Relaxed structures from a DFT study of an adlayer of iPr-dad on Ni(111)

They can include metastable forms and reference structures, such as a clean host or a free molecule. Learned potentials proposed many of the starting structures, and made any amorphous part.

A slab (C32H64N8Ni100, net moment 61.8 μB), relaxed in rev-vdW-DF2 with the first 50 atoms held:
204
Lattice="12.3637 0 0 -6.1818 10.7072 0 0 0 27.5" pbc="T T F"
Ni 0 0 6
Ni 2.473 0 6
Ni 4.946 0 6
Ni 7.418 0 6
Ni 9.891 0 6
Ni -1.236 2.141 6
Ni 1.236 2.141 6
Ni 3.709 2.141 6
Ni 6.182 2.141 6
Ni 8.655 2.141 6
Ni -2.473 4.283 6
Ni 0 4.283 6
Ni 2.473 4.283 6
Ni 4.946 4.283 6
Ni 7.418 4.283 6
Ni -3.709 6.424 6
Ni -1.236 6.424 6
Ni 1.236 6.424 6
Ni 3.709 6.424 6
Ni 6.182 6.424 6
Ni -4.946 8.566 6
Ni -2.473 8.566 6
Ni 0 8.566 6
Ni 2.473 8.566 6
Ni 4.946 8.566 6
Ni 0 1.428 8.019
Ni 2.473 1.428 8.019
Ni 4.946 1.428 8.019
Ni 7.418 1.428 8.019
Ni 9.891 1.428 8.019
Ni -1.236 3.569 8.019
Ni 1.236 3.569 8.019
Ni 3.709 3.569 8.019
Ni 6.182 3.569 8.019
Ni 8.655 3.569 8.019
Ni -2.473 5.71 8.019
Ni 0 5.71 8.019
Ni 2.473 5.71 8.019
Ni 4.946 5.71 8.019
Ni 7.418 5.71 8.019
Ni -3.709 7.852 8.019
Ni -1.236 7.852 8.019
Ni 1.236 7.852 8.019
Ni 3.709 7.852 8.019
Ni 6.182 7.852 8.019
Ni -4.946 9.993 8.019
Ni -2.473 9.993 8.019
Ni 0 9.993 8.019
Ni 2.473 9.993 8.019
Ni 4.946 9.993 8.019
Ni 3.689 0.71 9.997
Ni 6.208 0.75 10.024
Ni 2.465 2.834 9.97
Ni 9.89 2.844 10.032
Ni -0.004 2.883 10.04
Ni -1.234 5 10.026
Ni 1.225 5.01 10.016
Ni 3.703 4.981 10.018
Ni 8.638 4.984 10.049
Ni 4.926 7.12 10.032
Ni 7.408 7.138 10.005
Ni -2.475 7.158 10.024
Ni -3.702 9.27 10.018
Ni -1.226 9.293 10.038
Ni 1.227 9.285 10.039
Ni 3.708 9.278 10.004
Ni 1.237 0.675 10.078
Ni 8.648 0.707 10.069
Ni 11.159 0.707 10.065
Ni 4.959 2.873 10.069
Ni 7.434 2.854 10.061
Ni 6.192 4.972 10.072
Ni 2.464 7.115 10.051
Ni 0.007 7.17 10.065
Ni 6.179 9.306 10.058
Ni 4.958 0.163 11.946
Ni 1.212 2.079 11.95
Ni 3.672 2.141 11.957
Ni -1.214 2.15 12.013
Ni 2.404 4.153 11.959
Ni -2.459 4.28 11.999
Ni 6.221 6.429 11.984
Ni 8.642 6.405 11.993
Ni -1.292 6.454 11.965
Ni 2.515 8.542 11.968
Ni 7.379 8.549 11.985
Ni 4.957 8.559 11.985
Ni 3.75 10.68 12.003
Ni 8.76 2.098 12.141
Ni 6.192 2.256 12.143
Ni -0.027 4.33 12.139
Ni 4.908 4.367 12.141
Ni 1.202 6.444 12.111
Ni 3.676 6.403 12.085
Ni -2.475 8.554 12.079
Ni -3.728 10.608 12.123
Ni 1.251 10.64 12.113
Ni 7.478 4.244 12.237
Ni 0.004 8.559 12.166
Ni 0.025 0.022 12.514
C 4.191 0.015 13.739
N 7.088 3.035 13.746
N 3.919 5.316 13.673
N 0.733 5.438 13.703
N -2.788 9.564 13.68
N 0.308 9.662 13.737
C 5.628 0.041 13.811
C 1.549 4.318 13.841
C 3.001 4.252 13.797
H 2.024 1.458 14.011
C 8.162 2.102 14.008
H 2.759 8.531 14.026
H 9.994 0.306 14.099
H 7.768 1.078 14.09
H -1.961 4.826 14.171
H -3.464 6.904 14.235
H 5.311 7.774 14.212
H 3.761 0.886 14.26
H 6.009 0.914 14.346
H 3.394 3.353 14.302
H 4.484 9.377 14.339
N 0.291 0.483 14.421
H 1.101 3.463 14.372
H 6.225 6.284 14.394
H 5.648 4.258 14.53
H 1.479 7.47 14.604
H 7.602 8.059 14.599
H -0.508 6.789 14.669
C 1.288 1.25 14.8
C 4.245 10.318 14.844
H 7.927 5.227 14.903
C -0.127 5.775 14.882
C 4.145 6.09 14.933
H 3.308 6.782 14.94
C 5.423 6.884 14.851
C -3.785 7.689 14.944
C 2.035 8.374 14.85
C 6.46 3.656 14.951
H -1.775 8.384 15.032
C -2.79 8.817 14.968
C 1.103 9.528 14.983
C -1.295 4.825 15.054
H 1.672 10.461 15.124
C 9.02 2.287 15.233
H 9.882 2.958 15.171
H -0.904 3.807 15.204
C 11.66 0.168 15.469
H 4.898 2.226 15.521
H 3.496 10.147 15.618
C 7.433 4.601 15.654
H 5.75 7.207 15.848
H 2.597 8.244 15.786
C 5.846 2.623 15.915
H -1.887 5.103 15.942
H -3.898 7.238 15.942
H 11.44 1.115 15.982
H 2.595 2.385 16.043
H 6.553 9.071 16.032
H 6.538 1.798 16.125
C 1.602 1.89 16.069
H 8.2 4.073 16.215
C 0.641 5.746 16.212
H 1.568 6.321 16.204
C -2.987 9.699 16.202
H -2.309 10.56 16.218
N 8.726 1.647 16.303
H 3.237 4.578 16.253
C 4.032 5.333 16.264
H -0.297 8.466 16.315
C 0.288 9.395 16.273
H -4.008 10.072 16.265
H 6.908 5.253 16.368
H -0.381 10.25 16.418
H 0.878 4.707 16.481
C 5.998 9.878 16.516
H 4.96 4.858 16.579
H 5.626 3.091 16.886
H 3.769 6.071 17.041
H -0.004 6.154 17.006
H 5.141 9.425 17.035
H -2.786 9.1 17.105
H 0.996 9.391 17.116
N 0.903 1.923 17.155
H 10.566 2.038 17.32
H -5.738 10.363 17.27
C 9.5 1.833 17.539
H 3.469 10.372 17.786
H 9.21 3.982 17.916
H 2.263 3.323 17.99
C 1.518 2.564 18.314
C 9.387 0.555 18.372
C 8.963 3.01 18.365
H 3.064 1.037 18.531
H 7.87 2.942 18.474
H -0.126 3.975 18.562
H 8.351 0.431 18.724
C 2.258 1.493 19.126
H 10.052 0.599 19.248
C 0.438 3.241 19.155
H 1.561 0.697 19.43
H 9.411 2.985 19.37
H -0.272 2.488 19.531
H 2.699 1.936 20.031
H 0.886 3.759 20.016
